Relaxed crystal structures

Ca5Pt3 (I4/mcm), relaxed in r2SCAN+rVV10:
{"group": "I4/mcm", "cell": {"a": 11.364, "c": 5.9}, "sites": [["Ca", "4b", 0, 0.5, 0.25], ["Ca", "16k", 0.0834, 0.2112, 0], ["Pt", "4a", 0, 0, 0.25], ["Pt", "8h", 0.1556, 0.6556, 0]]}

Ce5Sn3 (I4/mcm), relaxed in r2SCAN+rVV10:
{"group": "I4/mcm", "cell": {"a": 12.604, "c": 6.174}, "sites": [["Ce", "4b", 0, 0.5, 0.25], ["Ce", "16k", 0.084, 0.219, 0], ["Sn", "4a", 0, 0, 0.25], ["Sn", "8h", 0.1598, 0.6598, 0]]}

V5Ge3 (I4/mcm), relaxed in r2SCAN+rVV10:
{"group": "I4/mcm", "cell": {"a": 9.552, "c": 4.806}, "sites": [["V", "4b", 0, 0.5, 0.25], ["V", "16k", 0.0761, 0.2281, 0], ["Ge", "4a", 0, 0, 0.25], ["Ge", "8h", 0.1652, 0.6652, 0]]}

W5Si3 (I4/mcm), relaxed in r2SCAN+rVV10:
{"group": "I4/mcm", "cell": {"a": 9.601, "c": 4.928}, "sites": [["W", "4b", 0, 0.5, 0.25], ["W", "16k", 0.0755, 0.2236, 0], ["Si", "4a", 0, 0, 0.25], ["Si", "8h", 0.1679, 0.6679, 0]]}

Mg5Pd3 (I4/mcm), relaxed in r2SCAN+rVV10:
{"group": "I4/mcm", "cell": {"a": 10.234, "c": 5.326}, "sites": [["Mg", "4b", 0, 0.5, 0.25], ["Mg", "16k", 0.077, 0.2176, 0], ["Pd", "4a", 0, 0, 0.25], ["Pd", "8h", 0.1651, 0.6651, 0]]}
